Relaxed structures: Fm-3m Pt(111) on Fd-3m LaRu2(111)

4 cells of Pt(111) on 1 of LaRu2(111), with [1-10] along [10-1]; the film is strained by −2.7% and −2.7% in the plane and +3.8% along its normal. The learned potential PET-MAD placed the film on the substrate, for up to three pairs of terminations. DFT then relaxed up to 6 Å on each side of the interface, with the rest of the substrate held and the rest of the film rigid, and the same atoms of each slab alone.

The interface (La6Pt24Ru12), relaxed in r2SCAN+rVV10:
42
Lattice="5.4147 0 0 -2.7073 4.6892 0 0 0 40.32" pbc="T T F"
La 2.704 4.685 6.943
Ru 2.702 0.001 8.454
Ru 1.372 2.322 8.451
Ru 4.055 2.333 8.454
La 2.695 4.685 10.196
Ru -0.011 3.122 10.638
La 2.7 1.561 11.275
Ru 0 1.563 12.913
Ru -1.354 3.908 12.913
Ru 1.354 3.908 12.913
La 2.691 1.581 14.623
Ru 5.379 0.034 14.99
La -0.045 3.164 15.725
Ru 4.172 0.729 17.393
Ru 1.241 0.769 17.398
Ru 2.672 3.245 17.398
La -0.014 3.146 19.137
Ru 2.696 1.582 19.186
Pt 1.326 0.804 21.413
Pt 4.035 0.808 21.404
Pt 2.684 3.157 21.413
Pt -0.021 3.15 21.801
Pt -0.006 0.016 23.846
Pt 2.703 0.032 23.981
Pt 1.367 2.349 23.979
Pt 4.041 2.35 23.981
Pt 0.118 1.5 26.304
Pt 2.826 1.507 26.321
Pt -1.238 3.853 26.316
Pt 1.478 3.856 26.304
Pt 1.631 0.634 28.656
Pt 4.339 0.634 28.656
Pt 0.278 2.978 28.656
Pt 2.985 2.978 28.656
Pt -1.076 2.194 30.998
Pt 1.631 2.194 30.998
Pt -2.43 4.539 30.998
Pt 0.278 4.539 30.998
Pt 0.276 1.415 33.384
Pt 2.983 1.415 33.384
Pt -1.078 3.76 33.384
Pt 1.629 3.76 33.384

The strained slab of Fm-3m Pt(111) alone (Pt24), relaxed in r2SCAN+rVV10:
24
Lattice="5.4147 0 0 -2.7073 4.6892 0 0 0 25.6" pbc="T T F"
Pt -0.108 1.645 6.889
Pt 2.6 1.645 6.889
Pt -1.461 3.99 6.889
Pt 1.246 3.99 6.889
Pt 1.688 0.607 9.284
Pt 4.395 0.607 9.283
Pt 0.334 2.951 9.283
Pt 3.042 2.951 9.284
Pt -0.424 1.825 11.644
Pt 2.283 1.825 11.644
Pt -1.778 4.17 11.644
Pt 0.929 4.17 11.644
Pt 1.359 0.795 14.01
Pt 4.066 0.795 14.01
Pt 0.005 3.14 14.01
Pt 2.712 3.14 14.01
Pt 0.005 0.011 16.352
Pt 2.712 0.011 16.352
Pt -1.349 2.356 16.352
Pt 1.359 2.356 16.352
Pt 0.003 1.577 18.738
Pt 2.71 1.577 18.738
Pt -1.351 3.922 18.738
Pt 1.357 3.922 18.738
